Relaxed surfaces of KTeTaO6 (Imma)

Miller indices refer to the conventional cell with roughly a = 7.3 Å, b = 7.2 Å, c = 10.3 Å. A slab's termination, or an adsorbate's site, needn't be the most stable one. Unless it was free, the lattice is the bulk crystal's, which may come from another functional.

A (011) slab (8 K, 48 O, 8 Ta and 8 Te atoms), relaxed in r2SCAN with the first 30 atoms held:
72
Lattice="7.2577 0 0 -0.1066 12.6318 0 0 0 27.3675" pbc="T T F"
Te 3.575 2.084 11.782
Ta 7.204 2.084 11.782
Ta 5.363 5.242 11.782
Ta 3.522 8.4 11.782
Te 7.15 8.4 11.782
Ta 1.68 11.558 11.782
O 0.391 0.228 12.168
O 3.184 0.271 12.185
O 1.804 2.638 12.185
O 3.966 6.544 12.168
O 6.76 6.587 12.185
O 5.38 8.954 12.185
O 3.951 2.304 13.676
O 6.748 2.348 13.691
O 5.368 4.715 13.691
O 0.269 8.619 13.676
O 3.065 8.664 13.691
O 1.685 11.031 13.691
K 1.745 5.249 13.973
K 5.321 11.565 13.973
Te 5.362 3.126 14.73
Te 1.68 9.442 14.73
K 1.722 1.004 15.487
K 5.297 7.32 15.487
O 5.357 1.537 15.769
O 3.977 3.905 15.769
O 6.774 3.949 15.784
O 1.675 7.853 15.769
O 0.295 10.22 15.769
O 3.091 10.265 15.784
O 6.176 7.592 7.443
O 3.57 6.506 8.111
O 3.806 0.195 8.161
K 1.515 8.327 8.278
Te 2.175 0.831 8.716
K 5.452 2.801 8.791
Te 5.098 7.209 8.838
O 5.524 5.652 9.813
O 4.036 8.429 9.848
O 0.359 1.847 9.944
O 3.093 2.077 9.891
O 6.683 8.117 9.931
O 1.666 11.996 9.851
K 5.193 11.467 10.075
K 1.755 5.013 10.22
O 5.305 1.536 11.312
O 1.676 7.841 11.348
O 3.967 3.919 11.394
O 6.754 3.975 11.447
O 0.293 10.212 11.403
O 3.096 10.265 11.49
O 0.314 6.093 16.885
O 1.682 3.722 17.216
O 3.842 12.341 17.37
O 6.653 12.399 17.371
Ta 3.552 4.208 17.567
Te 7.154 4.327 17.625
O 5.231 10.048 17.637
Te 3.391 10.552 17.636
Ta 7.126 10.601 17.558
O 2.94 6.058 17.825
Ta 1.495 7.346 17.786
O 5.349 4.919 17.916
Ta 5.407 1.142 18.059
O 1.652 11.171 18.129
O 0.311 8.828 18.208
O 3.013 8.797 18.157
O 3.974 2.538 18.271
O 6.759 2.591 18.256
O 0.733 6.431 19.349
O 0.606 5.022 19.376
O 5.422 0.439 19.638

A (011) slab (8 K, 48 O, 8 Ta and 8 Te atoms), relaxed in r2SCAN with the first 18 atoms held:
72
Lattice="7.2577 0 0 -0.1066 12.6318 0 0 0 27.3528" pbc="T T F"
O 3.951 2.304 12.623
O 6.748 2.348 12.637
O 5.368 4.715 12.637
O 0.269 8.619 12.623
O 3.065 8.664 12.637
O 1.685 11.031 12.637
K 1.745 5.249 12.919
K 5.321 11.565 12.919
Te 5.362 3.126 13.676
Te 1.68 9.442 13.676
K 1.722 1.004 14.434
K 5.297 7.32 14.434
O 5.357 1.537 14.715
O 3.977 3.905 14.715
O 6.774 3.949 14.73
O 1.675 7.853 14.715
O 0.295 10.22 14.715
O 3.091 10.265 14.73
Te 1.776 0.994 7.882
O 0.346 1.826 8.703
O 3.216 1.852 8.747
O 1.661 11.959 8.684
O 3.847 8.304 8.788
K 5.268 10.563 8.794
O 6.656 7.53 8.977
O 6.055 6.239 9.091
K 1.652 5.308 9.242
O 0.334 10.065 10.242
O 4.017 3.88 10.261
O 6.75 3.875 10.292
O 5.345 1.472 10.358
O 1.642 7.7 10.407
O 3.135 10.296 10.422
Ta 3.537 8.307 10.527
Te 3.596 2.096 10.724
Ta 5.446 5.261 10.747
Ta 1.697 11.438 10.728
Ta 7.174 2.041 10.751
Te 7.152 8.25 10.805
O 0.395 0.197 11.005
O 3.122 0.285 11.022
O 1.801 2.657 11.02
O 3.939 6.431 10.955
O 5.396 8.892 11.106
O 6.767 6.505 11.505
O 0.275 6.064 15.848
O 1.646 3.677 16.247
O 5.241 9.912 16.333
O 3.92 12.284 16.331
O 6.647 12.371 16.348
O 3.103 6.138 16.398
Te 7.148 4.318 16.548
Ta 5.345 1.131 16.625
Ta 1.597 7.307 16.606
Te 3.446 10.472 16.629
Ta 7.126 10.528 16.601
Ta 3.505 4.261 16.825
O 3.908 2.272 16.931
O 5.4 4.869 16.946
O 1.697 11.097 16.995
O 6.709 2.504 17.111
O 0.292 8.694 17.06
O 3.025 8.688 17.092
K 5.39 7.26 18.111
O 0.988 6.329 18.262
O 0.386 5.038 18.375
K 1.774 2.006 18.559
O 3.196 4.265 18.565
O 3.827 10.717 18.605
O 6.696 10.743 18.65
O 5.381 0.609 18.669
Te 5.266 11.575 19.471

A (011) slab (4 K, 24 O, 4 Ta and 4 Te atoms), relaxed in r2SCAN with the first 14 atoms held:
36
Lattice="7.2577 0 0 -3.5755 6.3159 0 0 0 25.8619" pbc="T T F"
O 1.912 1.531 11.378
O 0.499 3.94 11.396
O 3.292 3.898 11.378
Ta 0.054 2.084 11.782
Te 3.683 2.084 11.782
Ta 1.895 5.242 11.782
O 6.867 0.228 12.168
O 4.073 0.271 12.185
O 5.453 2.638 12.185
O 0.51 2.348 13.691
O 3.307 2.304 13.676
O 1.89 4.715 13.691
K -1.745 5.249 13.973
Te 1.895 3.126 14.73
O 6.864 0.229 7.746
O 4.054 0.272 7.806
O 5.443 2.654 7.806
K 1.904 3.121 8.629
Te 5.495 1.028 8.736
K -1.751 5.252 8.729
O -0.407 1.817 9.911
O 4.075 1.856 9.913
O 1.901 5.775 9.911
K 5.441 1.059 15.064
O 2.004 1.419 15.717
O 3.435 3.873 15.717
O 0.645 3.855 15.953
O -1.514 3.425 17.297
O -0.044 5.946 17.297
Ta 2.133 0.946 17.537
Ta 3.91 3.994 17.537
Te 0.288 4.064 17.921
O -2.617 5.757 17.941
O 0.765 2.133 18.134
O 2.202 4.6 18.134
O 3.457 2.216 18.152

A (211) slab (8 K, 48 O, 8 Ta and 8 Te atoms), relaxed in r2SCAN with the first 29 atoms held:
72
Lattice="7.2577 0 0 -3.5742 11.9867 0 0 0 27.2545" pbc="T T F"
O 3.678 10.68 11.327
Ta 1.841 2.714 11.504
Te 5.47 2.714 11.504
Ta 3.683 8.707 11.504
O 3.688 6.734 11.68
K 0.043 10.861 11.903
O -0.017 3.012 12.121
O 2.298 4.545 12.105
O 5.094 4.538 12.059
O -2.178 8.854 12.854
O 2.286 8.863 12.899
Te 3.683 5.428 13.057
O 5.08 1.992 13.216
O 2.286 2.001 13.261
O 5.068 6.31 14.009
O 0.125 7.844 13.994
O 2.272 6.317 14.055
K -3.509 11.981 14.212
O 3.678 4.121 14.434
Ta 3.683 2.148 14.611
Ta -1.733 8.141 14.611
Te 1.895 8.141 14.611
O 3.687 0.175 14.787
K 0.042 4.302 15.01
O 3.666 8.439 15.228
O -1.277 9.972 15.212
O 1.519 9.966 15.166
O 2.285 2.304 16.006
O 5.079 2.295 15.96
O -0.043 3.916 7.102
O -1.629 7.583 7.434
O 3.558 9.308 7.623
O 1.607 7.324 7.828
Te -1.921 9.116 8.306
O -0.069 9.722 8.291
O -0.012 1.201 8.373
Ta 1.791 8.965 8.412
Ta 0.031 3.098 8.625
K 3.611 0.65 8.678
K 3.532 5.707 8.872
O -2.136 10.993 8.911
O 2.154 11.075 9.04
O 1.533 3.575 9.642
O 5.779 3.518 9.735
Te 3.617 11.892 9.844
O -2.179 8.501 10.047
O 2.184 8.535 10.173
O 1.32 0.961 10.686
O 5.84 0.949 10.814
O 3.687 2.396 10.872
K 0.068 6.388 11.812
Te 0.084 10.825 16.222
O -1.269 7.424 16.272
O 1.555 7.374 16.259
O 0.027 1.486 16.81
O -1.392 11.716 17.109
O 1.484 11.748 17.126
O 0.69 5.359 17.415
K 3.668 5.962 17.533
O 0.113 9.456 17.541
Te 1.747 1.549 17.687
Ta 5.479 1.653 17.717
Ta 0.25 7.432 17.761
O 3.604 1.677 18.33
O 5.782 3.574 18.274
O 1.398 3.133 18.625
K 2.794 10.008 18.712
O -1.037 6.391 18.855
Te -0.047 4.617 18.984
O 1.564 7.62 18.967
O 0.721 0.485 19.149
O 6.636 0.948 19.18

A (301) slab (10 K, 60 O, 10 Ta and 10 Te atoms), relaxed in r2SCAN with the first 36 atoms held:
90
Lattice="7.2035 0 0 3.6018 15.8247 0 0 0 27.2661" pbc="T T F"
O 5.403 9.275 11.456
Ta 5.403 2.075 11.625
Te 3.602 9.987 11.625
Te 7.204 9.987 11.625
O 9.004 10.699 11.794
O 3.99 3.244 12.373
O 6.815 3.244 12.373
O 5.403 13.138 12.373
K 9.004 13.766 12.522
O 3.214 8.449 12.668
O 7.592 8.449 12.668
Ta 1.801 7.068 12.81
O 3.214 5.687 12.953
O 7.592 5.687 12.953
K 1.801 0.37 13.099
O 5.403 0.998 13.248
O 3.99 10.892 13.248
O 6.815 10.892 13.248
O 1.801 3.437 13.827
Te 3.602 4.149 13.996
Te 7.204 4.149 13.996
Ta 5.403 12.061 13.996
O 5.403 4.861 14.165
O 1.801 7.3 14.744
O 3.99 13.231 14.744
O 6.815 13.231 14.744
K 5.403 7.929 14.893
O 3.99 2.611 15.039
O 6.815 2.611 15.039
Ta 5.403 1.23 15.181
O 7.592 15.674 15.324
O 10.417 15.674 15.324
K 9.004 10.356 15.47
O 3.214 5.054 15.619
O 7.592 5.054 15.619
O 5.403 10.985 15.619
O 5.314 3.229 7.015
O 7.011 0.632 7.865
O 4.313 0.994 8.145
K 2.923 4.113 8.082
O 7.684 7.234 8.258
Ta 6.133 2.42 8.381
O 3.252 6.974 8.358
K 5.425 8.447 8.522
O 7.57 3.5 8.596
O 4.356 13.717 8.822
K 8.927 12.008 9.095
O 1.981 0.435 9.295
Ta 1.887 7.718 9.318
Te 3.781 15.466 9.404
O 9.161 14.731 9.499
Te 7.403 15.687 9.462
O 6.888 13.917 9.775
O 5.086 3.042 9.933
O 3.194 9.215 9.94
O 7.663 9.207 9.974
O 6.728 1.165 10.425
K 6.645 5.312 10.394
Ta 5.262 12.974 10.521
O 3.921 11.617 10.595
O 6.66 11.56 10.589
O 1.732 6.672 10.835
O 4.238 14.686 11.075
O 4.029 0.574 11.151
O 9.024 13.38 16.145
Te 3.613 14.117 16.407
Te 7.235 14.13 16.397
O 5.421 14.796 16.545
Ta 1.796 5.967 16.62
O 6.8 9.564 16.797
O 5.397 1.647 17.128
K 5.419 4.467 17.263
O 7.547 7.115 17.389
O 3.212 7.281 17.384
O 4.096 12.529 17.423
O 6.832 12.507 17.383
Ta 5.478 11.184 17.472
O 3.857 9.851 17.759
O 1.88 4.816 17.97
O 7.669 14.993 17.994
O 10.385 14.99 18.004
Te 7.021 8.629 18.373
Ta 5.44 0.563 18.651
K 1.857 2.101 18.663
O 5.501 7.649 18.907
Te 3.541 8.374 18.851
O 6.194 10.243 19.092
O 8.629 8.818 19.266
O 4.1 1.198 19.736
O 6.772 1.288 19.682

A (013) slab (8 K, 48 O, 8 Ta and 8 Te atoms), relaxed in r2SCAN with the first 28 atoms held:
72
Lattice="7.3109 0 0 -3.6554 11.9622 0 0 0 27.9224" pbc="T T F"
O 0 3.016 12.053
O 2.285 4.566 12.083
O 5.025 4.566 12.083
K 0 10.871 12.306
O 3.655 6.768 12.549
Ta 1.828 2.728 12.66
Ta 5.483 2.728 12.66
Te 3.655 8.709 12.66
O 3.655 10.649 12.772
K 0 6.547 13.015
O 1.37 0.889 13.238
O 5.941 0.889 13.238
O 3.655 2.439 13.268
O -2.285 8.521 13.961
O 2.285 8.521 13.961
Te 0 0 14.206
O 1.37 3.441 14.45
O 5.941 3.441 14.45
O 0 9.523 15.143
O -2.285 11.073 15.173
O 2.285 11.073 15.173
K 3.655 5.415 15.397
O 0 1.313 15.639
Te 0 3.253 15.751
Ta -1.828 9.235 15.751
Ta 1.828 9.235 15.751
O 0 5.194 15.863
K 3.655 1.091 16.105
O -1.52 7.399 7.662
K 5.667 4.752 7.928
O 4.923 2.139 8.212
Te -0.126 11.011 8.192
O 2.377 1.739 8.272
O 1.25 9.803 8.588
O 3.414 8.378 8.873
O -1.608 10.1 8.862
Ta -1.992 8.095 9.214
Te 3.661 2.09 9.58
O 3.587 4.063 9.681
O 3.87 0.041 9.764
Ta 1.739 8.222 9.78
O 4.929 6.304 10.042
O -0.119 7.944 9.97
O 2.186 6.404 10.239
K 0.04 0.38 10.26
O 2.306 1.924 10.916
O 5.051 2.015 10.882
Te 3.636 5.433 11.09
O -2.44 8.88 11.274
O 2.102 8.993 11.434
O -1.344 7.444 16.432
O 1.347 7.439 16.419
O 3.656 8.924 16.371
O 1.418 3.056 17.042
O 5.897 3.055 17.046
Te 0.005 6.445 17.396
O -1.304 10.066 17.518
O 1.306 10.054 17.517
O 1.437 5.57 18.248
O -1.425 5.57 18.254
K 3.663 7.247 18.669
O 0.011 7.802 18.841
Ta 1.775 3.509 18.875
Ta 5.545 3.511 18.879
Te -0.002 9.694 18.876
O 3.66 4.089 19.065
O 1.952 1.84 19.426
O 5.37 1.844 19.437
O 0.006 3.751 19.648
K 3.656 11.841 19.652
O -1.345 10.058 20.078
O 1.326 10.09 20.082

A (013) slab (8 K, 48 O, 8 Ta and 8 Te atoms), relaxed in r2SCAN with the first 28 atoms held:
72
Lattice="7.3109 0 0 -3.6554 11.9622 0 0 0 27.9224" pbc="T T F"
O 0 3.016 12.053
O 2.285 4.566 12.083
O 5.025 4.566 12.083
K 0 10.871 12.306
O 3.655 6.768 12.549
Ta 1.828 2.728 12.66
Ta 5.483 2.728 12.66
Te 3.655 8.709 12.66
O 3.655 10.649 12.772
K 0 6.547 13.015
O 1.37 0.889 13.238
O 5.941 0.889 13.238
O 3.655 2.439 13.268
O -2.285 8.521 13.961
O 2.285 8.521 13.961
Te 0 0 14.206
O 1.37 3.441 14.45
O 5.941 3.441 14.45
O 0 9.523 15.143
O -2.285 11.073 15.173
O 2.285 11.073 15.173
K 3.655 5.415 15.397
O 0 1.313 15.639
Te 0 3.253 15.751
Ta -1.828 9.235 15.751
Ta 1.828 9.235 15.751
O 0 5.194 15.863
K 3.655 1.091 16.105
O -1.509 7.407 7.669
K 5.661 4.753 7.929
O 4.936 2.145 8.221
Te -0.126 11.013 8.194
O 2.369 1.706 8.287
O 1.244 9.79 8.58
O 3.419 8.38 8.876
O -1.606 10.103 8.871
Ta -1.99 8.1 9.225
Te 3.664 2.086 9.575
O 3.582 4.063 9.678
O 3.892 0.035 9.765
Ta 1.739 8.223 9.778
O 4.927 6.305 10.04
O -0.12 7.943 9.983
K 0.033 0.459 10.197
O 2.187 6.405 10.235
O 2.313 1.924 10.92
O 5.05 2.018 10.885
Te 3.636 5.431 11.089
O -2.438 8.875 11.274
O 2.105 8.992 11.431
O -1.345 7.443 16.432
O 1.349 7.436 16.416
O 3.656 8.922 16.37
O 1.417 3.055 17.044
O 5.897 3.054 17.047
Te 0.006 6.447 17.395
O 1.306 10.048 17.517
O -1.303 10.065 17.516
O 1.437 5.569 18.249
O -1.423 5.569 18.256
K 3.665 7.266 18.669
O 0.013 7.8 18.84
Ta 1.775 3.514 18.874
Ta 5.546 3.516 18.878
Te -0.004 9.694 18.878
O 3.66 4.087 19.062
O 1.944 1.846 19.436
O 5.38 1.85 19.448
O 0.007 3.759 19.649
K 3.656 11.832 19.658
O -1.352 10.048 20.076
O 1.325 10.092 20.082

A (112) slab (6 K, 36 O, 6 Ta and 6 Te atoms), relaxed in r2SCAN with the first 24 atoms held:
54
Lattice="7.2577 0 0 -0.1073 10.263 0 0 0 26.4566" pbc="T T F"
O 0.392 3.872 11.419
O 3.185 3.917 11.409
O 6.748 6.482 11.447
O 3.952 6.437 11.461
Ta 1.788 2.585 11.851
Te 5.363 7.716 11.851
O 6.774 8.995 12.241
O 0.39 1.253 12.293
O 3.184 1.297 12.282
O 3.978 8.95 12.254
K 5.428 3.849 13.64
O 5.358 7.013 13.614
Te 0 0 13.665
Ta 3.629 0 13.665
O 5.487 0.685 13.677
O 1.793 3.25 13.716
K 1.722 6.414 13.69
O 1.663 9.578 13.653
O 3.966 8.966 15.048
O 6.76 9.01 15.037
O 0.376 1.268 15.09
O 3.173 1.313 15.076
Te 1.787 2.547 15.479
Ta 5.363 7.678 15.479
K 5.249 1.139 6.875
O 2.777 1.991 6.95
O 5.305 8.746 7.134
O 0.301 1.295 8
Te 1.653 2.491 8.267
Ta 5.324 7.564 8.437
O 0.459 3.953 8.548
O 3.775 6.484 8.601
O 6.879 6.569 8.578
O 3.102 3.877 8.651
O 5.324 4.682 9.929
K 0.8 9.63 9.858
O 1.941 1.853 10.028
Ta -0.045 5.131 9.997
Te 3.484 5.149 9.995
O 5.388 8.524 10.085
O 1.754 5.886 10.171
O 0.268 3.748 15.817
O 3.266 3.832 15.769
O 4.015 6.365 15.791
O 1.637 5.951 16.508
O 4.349 9.114 16.471
K 5.379 1.882 16.695
O 6.462 6.994 16.823
K 1.55 9.526 16.878
Te 3.383 5.165 17.128
O 1.82 1.98 17.214
O 5.308 4.554 17.218
Ta 7.199 5.141 17.171
O 0.516 4.75 18.765

A (112) slab (12 K, 72 O, 12 Ta and 12 Te atoms), relaxed in r2SCAN with the first 52 atoms held:
108
Lattice="7.2577 0 0 -0.2146 20.5259 0 0 0 26.5481" pbc="T T F"
O 1.783 1.919 11.409
O 5.346 4.484 11.447
K 1.746 9.018 11.435
O 1.676 12.182 11.409
O 5.239 14.747 11.447
K 1.639 19.281 11.435
K 5.405 1.321 11.485
Ta -0.053 5.169 11.46
Te 3.576 5.169 11.46
O 1.805 5.854 11.472
O 5.368 8.42 11.511
K 5.298 11.584 11.485
Ta -0.161 15.432 11.46
Te 3.468 15.432 11.46
O 1.698 16.117 11.472
O 5.261 18.683 11.511
O 0.392 3.872 12.842
O 3.185 3.917 12.832
O 0.284 14.135 12.842
O 3.078 14.18 12.832
O 3.952 6.437 12.884
O 6.748 6.482 12.871
O 3.844 16.7 12.884
O 6.641 16.745 12.871
Ta 1.788 2.585 13.274
Te 5.363 7.716 13.274
Ta 1.68 12.848 13.274
Te 5.256 17.979 13.274
O 0.39 1.253 13.716
O 3.184 1.297 13.706
O 3.978 8.95 13.677
O 6.774 8.995 13.664
O 0.283 11.515 13.716
O 3.077 11.56 13.706
O 3.87 19.213 13.677
O 6.667 19.258 13.664
O 5.358 7.013 15.037
O 5.25 17.276 15.037
Te 0 0 15.088
Ta 3.629 0 15.088
O 5.487 0.685 15.101
O 1.793 3.25 15.139
K 5.428 3.849 15.063
K 1.722 6.414 15.113
O 1.663 9.578 15.076
Te -0.107 10.263 15.088
Ta 3.522 10.263 15.088
O 5.38 10.948 15.101
O 1.685 13.513 15.139
K 5.321 14.112 15.063
K 1.615 16.677 15.113
O 1.556 19.841 15.076
O 1.996 9.858 7.452
O 5.179 10.787 7.453
K 3.289 5.304 7.594
O 5.09 7.165 7.748
Te -0.027 10.39 7.729
K 3.007 15.742 7.71
O 1.779 13.248 7.85
O 4.927 17.707 7.835
O 1.697 3.137 7.86
Ta 3.578 10.35 8.296
O 6.858 8.998 8.908
O 2.548 0.987 9.224
O 0.301 11.444 9.296
Ta 5.425 7.585 9.44
O 3.963 9.045 9.481
O 3.211 11.681 9.513
O 6.074 19.663 9.503
Te 1.844 2.638 9.615
Te 1.648 12.916 9.633
Ta 5.427 17.908 9.572
O 3.261 3.837 10.033
O 6.801 6.408 10.028
O 3.04 14.24 10.012
O 6.815 16.742 9.983
O 0.347 3.687 10.111
O 3.973 6.357 10.053
O 0.242 14.08 10.081
O 3.868 16.763 10.133
O 3.229 1.482 16.437
O 6.751 8.932 16.415
O 0.315 1.332 16.515
O 0.321 11.455 16.536
O 3.119 11.616 16.467
O 3.817 19.287 16.52
O 6.645 19.339 16.495
O 3.804 8.954 16.566
Te 1.732 2.532 16.933
Te 1.713 12.779 16.915
O 4.545 6.032 17.045
Ta 5.192 7.787 16.976
O 0.15 14.014 17.035
O 6.656 16.651 17.067
Ta 5.194 18.11 17.109
O 1.028 4.182 17.324
O 3.06 14.251 17.252
O 3.761 16.697 17.641
Ta 7.041 15.346 18.252
O 1.878 2.032 18.688
O 5.691 7.989 18.713
O 1.582 12.447 18.698
K 0.354 9.953 18.838
Te 3.387 15.306 18.82
O 5.529 18.531 18.8
K 0.072 20.392 18.955
O 5.439 14.908 19.095
O 1.365 15.837 19.096
